Relaxed structures from a DFT study of a Si dangling bond (backed by two Si and one O) near the interface of HfO2 on Si(001)

They can include metastable forms and reference structures, such as a clean host or a free molecule. Learned potentials proposed many of the starting structures, and made any amorphous part.

A reaction's end (H4Hf39O90Si104), relaxed in HSE06:
237
Lattice="10.8885 0 0 0 10.8885 0 -0.3885 -0.5417 31.6355" pbc="T T T"
O 6.583 9.626 0.022
Si 2.267 7.935 0.137
O 1.456 9.379 0.246
O 1.238 4.156 0.312
Si 7.696 8.405 0.409
Si 0.227 10.448 0.417
Si 5.546 10.821 0.539
Si 2.433 3.062 0.565
Si 5.884 4.959 0.747
Si 0.022 5.196 0.685
Si 7.521 3.194 0.792
H 3.674 8.526 0.875
Si 1.255 1.31 1.686
Si 9.396 9.465 1.725
Si 4.029 4.082 1.935
Si 1.213 6.787 1.942
Si 6.745 6.799 1.902
Si 6.676 1.381 1.974
Si 9.363 4.037 1.967
Si 4.097 9.59 1.958
Si 2.553 -0.01 3.172
Si 8.118 -0.03 3.175
Si 10.775 2.602 3.173
Si 2.633 5.449 3.244
Si 10.684 8.126 3.211
Si 5.263 2.663 3.328
Si 8.091 5.475 3.315
Si 5.367 8.124 3.277
Si 1.254 4.021 4.528
Si 1.19 9.498 4.538
Si 3.912 1.285 4.626
Si 9.43 1.303 4.59
Si 6.67 4.072 4.601
Si 3.954 6.796 4.623
Si 6.745 9.512 4.571
Si 9.431 6.798 4.671
Si 5.335 -0.055 5.93
Si 8.046 2.684 5.922
Si 10.805 5.385 5.931
Si 2.563 8.154 5.927
Si 10.76 -0.049 5.955
Si 2.57 2.68 5.951
Si 5.306 5.418 5.968
Si 8.046 8.154 5.977
Si 1.213 1.327 7.304
Si 6.676 1.325 7.296
Si 3.94 4.042 7.315
Si 9.41 4.045 7.274
Si 1.241 6.763 7.311
Si 6.67 6.791 7.306
Si 3.95 9.489 7.28
Si 9.399 9.497 7.338
Si 2.592 -0.034 8.625
Si 8.049 5.417 8.617
Si 8.021 -0.034 8.68
Si 5.31 2.677 8.662
Si 10.745 2.691 8.651
Si 2.589 5.404 8.686
Si 5.287 8.127 8.652
Si 10.751 8.115 8.671
Si 3.919 1.313 10.01
Si 9.39 1.345 10.014
Si 1.207 4.036 10.035
Si 6.689 4.074 9.975
Si 9.383 6.746 10.024
Si 3.961 6.766 10.037
Si 1.245 9.494 9.989
Si 6.628 9.485 10.023
Si -0.107 -0.018 11.332
Si 8.041 2.74 11.343
Si 5.25 -0.046 11.38
Si 2.565 2.663 11.387
Si 5.329 5.386 11.372
Si 10.743 5.398 11.403
Si 2.586 8.139 11.362
Si 7.967 8.077 11.354
Si 6.6 1.421 12.619
Si 9.37 9.486 12.574
Si 3.954 4.022 12.713
Si 1.258 6.763 12.718
Si 1.212 1.314 12.784
Si 9.383 4.05 12.789
Si 6.642 6.72 12.798
Si 3.9 9.475 12.783
Si 7.999 0.031 13.795
Si 10.7 8.139 13.943
Si 5.283 2.686 14.119
Si 2.657 5.4 14.078
Si 5.232 8.07 14.129
Si 2.554 -0.042 14.182
Si -0.113 2.713 14.156
Si 8.008 5.359 14.194
Si 6.686 9.586 15.139
Si 9.248 1.307 15.283
Si 9.474 6.763 15.394
Si 1.124 9.409 15.414
Si 3.968 1.299 15.546
Si 1.318 4.085 15.498
Si 6.599 4.016 15.59
Si 3.928 6.708 15.615
Si 8.114 8.336 16.421
Si 10.326 10.588 16.544
Si 1.987 7.601 16.629
Si 5.551 -0.02 16.732
Si 0.336 5.857 16.695
Si 7.685 2.281 16.757
Si 2.911 2.955 16.872
Si 5.141 5.194 17.086
O 9.179 9.476 17.188
O 6.639 1.1 17.295
O 6.981 7.658 17.323
O 4.028 4.011 17.543
H 8.38 2.82 17.949
O 10.579 0.417 18.005
H 2.181 8.031 18.031
O 4.993 9.901 17.953
O -0.037 5.415 18.201
O 2.337 2.315 18.26
O 5.722 5.755 18.51
Hf 5.959 8.003 19.018
Hf 9.211 10.231 19.289
Hf 0.979 1.4 19.441
O 7.698 8.986 19.406
O 1.655 10.299 19.529
O 3.889 7.896 19.566
Hf 3.659 10.004 19.698
O 10.556 2.839 19.768
O 8.066 0.89 19.876
O 4.31 1.066 19.939
Hf 10.096 4.859 19.947
O 8.565 6.154 19.852
O 5.947 3.016 20.04
Hf 3.92 3.175 20.212
O 10.086 8.753 20.301
Hf 6.806 4.959 20.441
O 2.459 4.568 20.484
O 8.485 3.779 20.631
O 5.464 9.729 20.614
O 6.498 7.126 20.723
O 10.47 0.383 20.759
Hf 6.228 0.891 20.77
O 2.068 1.984 21.049
O 4.789 5.064 21.045
Hf 3.312 6.62 21.128
Hf 8.356 7.85 21.162
Hf 9.189 2.014 21.357
O 0.314 5.283 21.533
Hf 0.831 9.582 21.462
O 1.49 7.651 21.571
O 2.92 10.082 21.622
O 7.577 9.909 21.894
O 7.297 1.938 22.171
O 4.014 2.894 22.24
Hf 1.633 3.82 22.277
O 4.396 7.674 22.312
O 9.108 6.367 22.422
O -0.249 2.827 22.541
O 6.872 4.964 22.486
O 5.219 0.484 22.634
Hf 3.173 0.882 22.724
Hf 5.666 9.117 22.749
O 10.155 8.748 22.846
O 3.01 5.445 22.931
Hf 0.129 6.771 22.995
Hf 4.993 4.544 23.221
O 7.385 7.976 23.24
O 1.048 -0.248 23.256
O 9.206 0.768 23.388
O 2.006 2.262 23.662
Hf 8.588 9.763 23.706
Hf 7.8 6.022 24.019
Hf 0.18 1.489 24.075
Hf 6.747 1.507 24.078
O 0.835 5.053 24.054
O 1.607 7.727 24.336
O 5.984 3.268 24.379
O 6.623 10.372 24.438
O 3.282 -0.244 24.47
O 5.695 6.005 24.514
O 4.94 8.585 24.748
O 9.898 6.659 24.835
Hf 2.588 5.992 24.951
O 3.641 4.244 25.095
O 8.516 4.431 25.206
Hf 1.62 9.591 25.215
O 0.211 2.865 25.529
O 5.09 1.367 25.585
O 7.954 1.524 25.749
O 8.811 9.612 25.693
O 0.702 0.413 25.777
Hf 10.478 4.807 25.765
O 7.61 7.039 25.855
Hf 4.786 10.289 25.854
Hf 5.635 7.261 26.114
Hf 4.332 3 26.433
O 1.376 5.65 26.537
O 3.62 6.818 26.513
Hf 9.379 7.772 26.559
O 0.301 8.737 26.69
O 3.041 9.471 26.723
Hf 7.757 3.301 26.837
O 5.898 4.195 26.899
O 6.181 9.196 27.045
Hf 7.982 -0.115 27.291
Hf 0.441 1.832 27.348
O 9.739 3.388 27.344
O 2.458 2.696 27.354
O 9.864 5.993 27.51
O 4.462 0.33 27.934
O 9.792 0.496 27.858
O 7.099 1.721 28.014
Hf 2.271 6.609 28.135
O 6.033 6.757 28.152
O 8.872 8.902 28.201
O 1.402 0.217 28.524
O 4.697 2.949 28.749
O 7.792 4.343 28.728
O 3.626 5.26 28.716
Hf -0.112 9.724 28.663
Hf 3.065 9.908 28.672
Hf 5.807 4.888 28.888
O 1.604 8.443 28.93
Hf 10.022 4.607 29.027
O 6.939 -0.427 29.147
O 0.47 2.945 29.097
Hf 2.444 3.59 29.182
O 1.135 5.314 29.158
Hf 6.365 8.51 29.198
Hf 5.62 1.17 29.27
O 4.406 8.619 29.366
O 7.496 7.392 30.51
O 10.258 10.155 30.531
O 2.75 2.395 30.746
O 4.673 0.189 30.832
O 5.407 4.808 30.816
O 9.798 5.085 30.941
H 7.345 2.271 30.965
